Relaxed crystal structures

Ni6Cu2N (Fm-3m), relaxed in r2SCAN:
{"group": "Fm-3m", "cell": {"a": 7.172}, "sites": [["N", "4a", 0, 0, 0], ["Cu", "8c", 0.25, 0.25, 0.25], ["Ni", "24e", 0.257, 0, 0]]}

CuNi2S3 (R3m), relaxed in r2SCAN:
{"group": "R3m", "cell": {"a": 3.422, "c": 26.468}, "sites": [["Ni", "3a", 0, 0, 0.384], ["Ni", "3a", 0, 0, 0.1599], ["Cu", "3a", 0, 0, 0.9254], ["S", "3a", 0, 0, 0.0079], ["S", "3a", 0, 0, 0.7744], ["S", "3a", 0, 0, 0.5446]]}

Ni3CuC (Pm-3m), relaxed in r2SCAN:
{"group": "Pm-3m", "cell": {"a": 3.71}, "sites": [["Cu", "1a", 0, 0, 0], ["Ni", "3c", 0, 0.5, 0.5], ["C", "1b", 0.5, 0.5, 0.5]]}

Ni3CuH (Pm-3m), relaxed in r2SCAN:
{"group": "Pm-3m", "cell": {"a": 3.552}, "sites": [["Cu", "1a", 0, 0, 0], ["Ni", "3c", 0, 0.5, 0.5], ["H", "1b", 0.5, 0.5, 0.5]]}

Ni3Cu (R-3m), relaxed in r2SCAN:
{"group": "R-3m", "cell": {"a": 2.472, "c": 48.558}, "sites": [["Ni", "6c", 0, 0, 0.0639], ["Ni", "6c", 0, 0, 0.1873], ["Ni", "6c", 0, 0, 0.4382], ["Cu", "6c", 0, 0, 0.3118]]}

Ni8Cu (Immm), relaxed in r2SCAN:
{"group": "Immm", "cell": {"a": 2.46, "b": 7.405, "c": 10.47}, "sites": [["Cu", "2a", 0, 0, 0], ["Ni", "4g", 0, 0.3347, 0], ["Ni", "4i", 0, 0, 0.3328], ["Ni", "8l", 0, 0.3326, 0.3318]]}
